Relaxed surfaces of SiSO4 (P21/c)

Miller indices refer to the conventional cell with roughly a = 4.5 Å, b = 5.2 Å, c = 14.7 Å, beta = 102.0°. A slab's termination, or an adsorbate's site, needn't be the most stable one. Unless it was free, the lattice is the bulk crystal's, which may come from another functional.

A (001) slab (16 O, 4 S and 4 Si atoms), relaxed in r2SCAN:
24
Lattice="4.5591 0 0 0 5.2074 0 0 0 26.1239" pbc="T T F"
S 4.186 4.004 6.904
O 4.167 0.202 7.235
O 2.706 3.411 7.18
O 0.313 3.246 8.195
Si 1.898 3.213 8.605
O 2.194 1.782 9.237
O 2.276 4.384 9.621
Si 2.576 0.609 10.251
O 4.159 0.655 10.658
O 1.765 0.789 11.674
O 0.304 2.778 11.714
S 0.287 1.357 11.987
S 2.636 3.85 14.137
O 2.619 2.43 14.41
O 1.158 4.419 14.45
O 3.323 4.552 15.466
Si 0.347 4.598 15.873
O 0.647 0.824 16.503
O 0.729 3.426 16.887
Si 1.026 1.995 17.519
O 2.61 1.962 17.929
O 0.217 1.796 18.944
O 3.315 5.006 18.889
S 3.296 1.204 19.22
